Relaxed structures from a DFT study of Hf in place of Zr at the 180° domain wall on (010) in polar orthorhombic (Pca21) Hf0.5Zr0.5O2

They can include metastable forms and reference structures, such as a clean host or a free molecule. Learned potentials proposed many of the starting structures, and made any amorphous part.

The defect with the wall at one place (Hf37O144Zr35), relaxed in r2SCAN+rVV10:
216
Lattice="5.0629 5.2509 0 -5.0629 5.2509 0 -0.0001 0.0004 45.5355" pbc="T T T"
O -1.299 4.098 0.02
O 3.764 4.098 0.02
O -3.849 6.314 0.023
O 1.214 6.314 0.023
Hf 0.005 2.554 1.214
Zr -2.484 5.344 1.24
Zr 2.579 5.344 1.24
Hf 0.006 7.804 1.214
O 1.733 1.954 2.243
O 1.733 7.205 2.243
O -0.795 6.06 2.283
O 4.268 6.06 2.283
O -0.872 3.468 2.801
O -0.872 8.719 2.801
O -3.405 4.544 2.851
O 1.658 4.544 2.851
Zr -2.587 2.797 3.892
Zr 2.476 2.797 3.891
Hf -0.058 5.133 3.91
Hf -0.058 10.384 3.91
O -1.296 1.459 4.905
O -3.842 6.476 4.903
O 1.22 6.476 4.903
O -1.296 6.71 4.905
O 1.219 3.86 5.261
O -1.296 4.073 5.26
O 3.767 4.073 5.26
O 1.219 9.111 5.261
Hf -0.041 2.494 6.261
Zr -2.571 5.436 6.267
Zr 2.492 5.436 6.267
Hf -0.041 7.745 6.261
O 1.778 1.979 7.244
O 1.778 7.23 7.244
O -0.743 6.001 7.27
O 4.32 6.001 7.27
O -0.75 3.378 7.945
O -0.75 8.629 7.945
O -3.292 4.603 7.972
O 1.77 4.603 7.972
Zr -2.58 2.816 8.951
Zr 2.482 2.816 8.951
Hf -0.05 5.114 8.959
Hf -0.05 10.365 8.959
O -1.302 1.433 9.935
O -3.849 6.5 9.933
O 1.214 6.5 9.933
O -1.302 6.684 9.935
O 1.214 3.876 10.325
O -1.302 4.058 10.324
O 3.761 4.058 10.324
O 1.214 9.127 10.325
Hf -0.048 2.487 11.3
Zr -2.579 5.442 11.307
Zr 2.484 5.443 11.307
Hf -0.048 7.738 11.3
O 1.783 1.983 12.279
O -0.738 5.996 12.306
O 4.325 5.996 12.306
O 1.783 7.234 12.279
O -0.738 3.37 12.994
O -3.28 4.608 13.021
O 1.783 4.608 13.021
O -0.738 8.621 12.994
Zr -2.578 2.817 13.993
Zr 2.485 2.817 13.994
Hf -0.047 5.113 14.001
Hf -0.047 10.363 14
O -1.301 1.432 14.976
O -3.847 6.501 14.975
O 1.216 6.501 14.975
O -1.301 6.683 14.976
O 1.216 3.875 15.367
O -1.301 4.058 15.365
O 3.762 4.058 15.365
O 1.216 9.126 15.367
Hf -0.048 2.488 16.341
Zr -2.578 5.441 16.349
Zr 2.484 5.441 16.349
Hf -0.048 7.739 16.342
O 1.773 1.977 17.328
O 1.774 7.229 17.328
O -0.747 6.002 17.354
O 4.315 6.003 17.356
O -0.739 3.375 18.03
O -0.74 8.627 18.029
O -3.281 4.605 18.058
O 1.78 4.605 18.057
Zr -2.566 2.809 19.034
Zr 2.495 2.812 19.032
Hf -0.039 5.119 19.04
Hf -0.036 10.37 19.04
O -1.29 1.447 20.042
O -3.839 6.486 20.043
O 1.224 6.485 20.037
O -1.292 6.699 20.034
O 1.225 3.852 20.4
O -1.292 4.08 20.396
O 3.771 4.084 20.394
O 1.224 9.101 20.397
Hf -0.048 2.505 21.394
Zr -2.581 5.422 21.408
Zr 2.478 5.421 21.407
Hf -0.056 7.757 21.388
O 1.665 7.167 22.448
O 1.674 1.917 22.459
O -0.845 6.071 22.471
O 4.201 6.086 22.493
O -0.788 3.426 23.023
O -0.803 8.671 23.018
O -3.329 4.574 23.054
O 1.745 4.576 23.064
Zr -2.485 2.72 24.059
Hf 2.572 2.745 24.061
Hf 0.001 5.182 24.082
Hf 0.008 10.428 24.081
O -1.309 6.737 25.245
O -1.306 1.475 25.28
O 1.208 3.69 25.274
O -1.308 4.184 25.314
O 3.75 4.179 25.303
O -3.857 6.399 25.302
O 1.2 6.393 25.313
O 1.206 8.941 25.273
Hf -0.099 2.689 26.5
Zr -2.679 5.152 26.526
Zr 2.391 5.15 26.528
Hf -0.102 7.933 26.495
O -1.825 3.289 27.532
O -1.826 8.538 27.526
O 0.706 4.429 27.573
O 0.699 9.68 27.567
O 0.784 1.768 28.082
O 3.314 5.949 28.138
O -1.742 5.953 28.127
O 0.781 7.023 28.084
Hf -0.034 0.107 29.195
Hf -0.034 5.36 29.195
Zr -2.568 7.697 29.175
Zr 2.495 7.696 29.176
O 1.204 3.782 30.191
O -1.312 4.018 30.188
O 3.751 4.016 30.187
O 1.204 9.033 30.191
O -1.31 1.382 30.546
O -3.858 6.418 30.543
O 1.203 6.418 30.545
O -1.312 6.634 30.543
Hf -0.05 2.747 31.546
Hf -0.051 7.997 31.546
Zr -2.584 5.056 31.552
Zr 2.48 5.056 31.552
O -1.867 3.263 32.529
O -1.867 8.514 32.529
O 0.654 4.49 32.556
O 0.653 9.741 32.555
O 0.662 1.862 33.228
O 0.662 7.114 33.229
O -1.859 5.89 33.255
O 3.203 5.89 33.256
Hf -0.04 0.126 34.243
Hf -0.04 5.377 34.243
Zr -2.572 7.676 34.236
Zr 2.491 7.676 34.236
O 1.213 3.806 35.221
O -1.303 3.993 35.22
O 3.76 3.993 35.22
O 1.213 9.057 35.221
O -1.303 1.367 35.608
O -3.85 6.431 35.607
O 1.213 6.431 35.607
O -1.303 6.618 35.608
Hf -0.039 2.751 36.586
Zr -2.572 5.051 36.593
Zr 2.491 5.051 36.593
Hf -0.039 8.002 36.586
O -1.858 3.264 37.573
O 0.663 4.487 37.599
O -1.858 8.514 37.573
O 0.663 9.738 37.6
O 0.656 1.864 38.273
O -1.864 5.888 38.299
O 3.198 5.887 38.299
O 0.656 7.115 38.273
Hf -0.048 0.12 39.283
Hf -0.048 5.371 39.283
Zr -2.581 7.68 39.277
Zr 2.482 7.68 39.277
O 1.207 3.792 40.284
O -1.308 4.006 40.283
O 3.755 4.006 40.283
O 1.207 9.043 40.284
O -1.309 1.389 40.641
O -3.856 6.407 40.638
O 1.207 6.407 40.638
O -1.309 6.64 40.641
Hf -0.031 2.732 41.634
Hf -0.031 7.983 41.634
Zr -2.564 5.069 41.653
Zr 2.499 5.069 41.653
O -1.747 3.321 42.693
O 0.783 4.397 42.742
O -1.747 8.572 42.693
O 0.783 9.648 42.742
O 0.707 1.805 43.261
O -1.821 5.911 43.3
O 3.242 5.911 43.3
O 0.707 7.056 43.261
Zr 2.395 2.522 44.305
Hf -0.094 5.312 44.33
Hf 4.969 5.312 44.33
Zr 2.395 7.773 44.304
O -1.301 1.551 45.521
O 1.21 3.767 45.523
O -1.301 6.802 45.521
O 1.21 9.018 45.523

The defect with the wall at one place (Hf37O144Zr35), relaxed in r2SCAN+rVV10:
216
Lattice="5.0629 5.2509 0 -5.0629 5.2509 0 -0.0001 0.0004 45.5355" pbc="T T T"
O -1.297 4.098 0.021
O 3.766 4.098 0.02
O -3.847 6.314 0.022
O 1.216 6.314 0.023
Hf 0.007 2.554 1.214
Zr -2.482 5.343 1.24
Zr 2.582 5.344 1.24
Hf 0.007 7.804 1.214
O 1.734 1.954 2.243
O 1.734 7.205 2.243
O -0.794 6.06 2.283
O 4.27 6.06 2.283
O -0.87 3.468 2.801
O -0.871 8.719 2.801
O -3.404 4.544 2.85
O 1.659 4.544 2.851
Zr -2.587 2.797 3.892
Zr 2.476 2.797 3.891
Hf -0.057 5.133 3.91
Hf -0.057 10.384 3.91
O -1.295 1.459 4.905
O -3.842 6.477 4.903
O 1.221 6.477 4.903
O -1.295 6.71 4.906
O 1.219 3.86 5.261
O -1.296 4.074 5.259
O 3.767 4.074 5.259
O 1.219 9.111 5.261
Hf -0.041 2.495 6.261
Zr -2.571 5.437 6.268
Zr 2.492 5.437 6.268
Hf -0.041 7.745 6.261
O 1.777 1.98 7.244
O 1.777 7.231 7.244
O -0.744 6.001 7.27
O 4.319 6.001 7.27
O -0.752 3.379 7.945
O -0.752 8.63 7.945
O -3.294 4.603 7.972
O 1.769 4.603 7.972
Zr -2.582 2.817 8.952
Zr 2.48 2.817 8.952
Hf -0.052 5.115 8.96
Hf -0.052 10.366 8.959
O -1.304 1.434 9.935
O -3.851 6.502 9.933
O 1.212 6.502 9.933
O -1.304 6.685 9.934
O 1.212 3.877 10.325
O -1.305 4.058 10.324
O 3.758 4.058 10.324
O 1.212 9.128 10.325
Hf -0.05 2.488 11.301
Zr -2.581 5.444 11.307
Zr 2.482 5.444 11.307
Hf -0.05 7.739 11.3
O 1.781 1.985 12.278
O -0.74 5.996 12.305
O 4.323 5.996 12.305
O 1.781 7.236 12.279
O -0.741 3.371 12.995
O -3.283 4.611 13.022
O 1.78 4.611 13.022
O -0.741 8.622 12.995
Zr -2.583 2.819 13.994
Zr 2.48 2.819 13.995
Hf -0.052 5.114 14.001
Hf -0.052 10.364 14.001
O -1.306 1.432 14.974
O -3.853 6.505 14.972
O 1.21 6.504 14.973
O -1.306 6.682 14.974
O 1.21 3.879 15.369
O -1.306 4.057 15.367
O 3.757 4.057 15.367
O 1.21 9.13 15.369
Hf -0.052 2.488 16.34
Zr -2.583 5.444 16.348
Zr 2.48 5.445 16.348
Hf -0.052 7.739 16.341
O 1.779 1.985 17.319
O -0.741 5.997 17.346
O 4.322 5.997 17.346
O 1.78 7.237 17.319
O -0.74 3.371 18.036
O -0.74 8.622 18.036
O -3.282 4.611 18.064
O 1.78 4.611 18.063
Zr -2.582 2.818 19.036
Zr 2.481 2.819 19.034
Hf -0.053 5.113 19.041
Hf -0.051 10.365 19.042
O -1.304 1.433 20.018
O -3.851 6.503 20.018
O 1.211 6.502 20.015
O -1.306 6.685 20.016
O 1.21 3.876 20.409
O -1.306 4.058 20.406
O 3.756 4.06 20.405
O 1.209 9.127 20.408
Hf -0.049 2.489 21.384
Zr -2.583 5.444 21.391
Zr 2.477 5.441 21.389
Hf -0.056 7.741 21.382
O 1.774 1.977 22.378
O -0.745 5.996 22.386
O 4.31 6.001 22.393
O 1.765 7.225 22.37
O -0.75 3.374 23.069
O -3.295 4.599 23.093
O 1.78 4.597 23.099
O -0.761 8.62 23.071
Zr -2.576 2.812 24.071
Hf 2.49 2.822 24.074
Hf -0.045 5.118 24.075
Hf -0.046 10.371 24.075
O -1.302 1.447 25.077
O -3.845 6.496 25.065
O 1.212 6.486 25.075
O -1.307 6.704 25.064
O 1.218 3.848 25.429
O -1.301 4.085 25.431
O 3.755 4.08 25.425
O 1.213 9.106 25.435
Hf -0.062 2.509 26.422
Zr -2.594 5.427 26.439
Zr 2.471 5.424 26.444
Hf -0.065 7.757 26.422
O 1.656 1.92 27.481
O -0.871 6.09 27.523
O 4.191 6.091 27.529
O 1.656 7.172 27.481
O -0.797 8.683 28.05
O -0.793 3.432 28.053
O -3.329 4.582 28.09
O 1.731 4.581 28.091
Zr -2.485 2.719 29.093
Zr 2.575 2.72 29.094
Hf 0.002 5.18 29.117
Hf 0.005 10.43 29.118
O -1.299 1.474 30.312
O 1.21 3.69 30.31
O -1.304 4.177 30.348
O 3.76 4.177 30.347
O -3.853 6.393 30.342
O 1.21 6.392 30.342
O -1.299 6.725 30.309
O 1.212 8.94 30.309
Hf -0.095 2.686 31.539
Hf -0.094 7.936 31.538
Zr -2.669 5.149 31.564
Zr 2.394 5.149 31.563
O -1.818 3.289 32.57
O 0.71 4.428 32.609
O -1.818 8.539 32.568
O 0.709 9.679 32.608
O 0.787 1.768 33.122
O 0.787 7.02 33.122
O -1.743 5.949 33.172
O 3.32 5.949 33.172
Hf -0.031 0.105 34.233
Hf -0.031 5.356 34.233
Zr -2.564 7.695 34.214
Zr 2.499 7.695 34.215
O 1.208 3.778 35.232
O -1.308 4.017 35.23
O 3.754 4.017 35.23
O 1.208 9.029 35.232
O -1.308 1.383 35.583
O -3.856 6.414 35.581
O 1.207 6.414 35.581
O -1.308 6.634 35.582
Hf -0.045 2.742 36.586
Zr -2.579 5.056 36.593
Zr 2.484 5.056 36.593
Hf -0.045 7.993 36.586
O -1.85 3.268 37.578
O 0.671 4.48 37.605
O -1.85 8.519 37.578
O 0.671 9.731 37.605
O 0.671 1.854 38.262
O -1.85 5.893 38.288
O 3.213 5.893 38.288
O 0.671 7.105 38.262
Hf -0.045 0.117 39.281
Hf -0.044 5.367 39.281
Zr -2.578 7.681 39.274
Zr 2.485 7.682 39.274
O 1.208 3.788 40.285
O -1.306 4.008 40.284
O 3.756 4.008 40.285
O 1.208 9.039 40.285
O -1.307 1.39 40.637
O -3.854 6.403 40.635
O 1.209 6.403 40.634
O -1.307 6.641 40.637
Hf -0.029 2.73 41.634
Hf -0.029 7.981 41.634
Zr -2.563 5.069 41.653
Zr 2.5 5.069 41.653
O -1.742 3.322 42.694
O 0.787 4.394 42.744
O -1.742 8.573 42.694
O 0.788 9.645 42.744
O 0.713 1.802 43.258
O -1.815 5.912 43.298
O 3.248 5.912 43.298
O 0.712 7.053 43.258
Zr 2.398 2.521 44.304
Hf -0.091 5.31 44.33
Hf 4.972 5.31 44.33
Zr 2.397 7.772 44.304
O -1.299 1.551 45.52
O 1.212 3.766 45.523
O -1.299 6.802 45.52
O 1.212 9.017 45.523
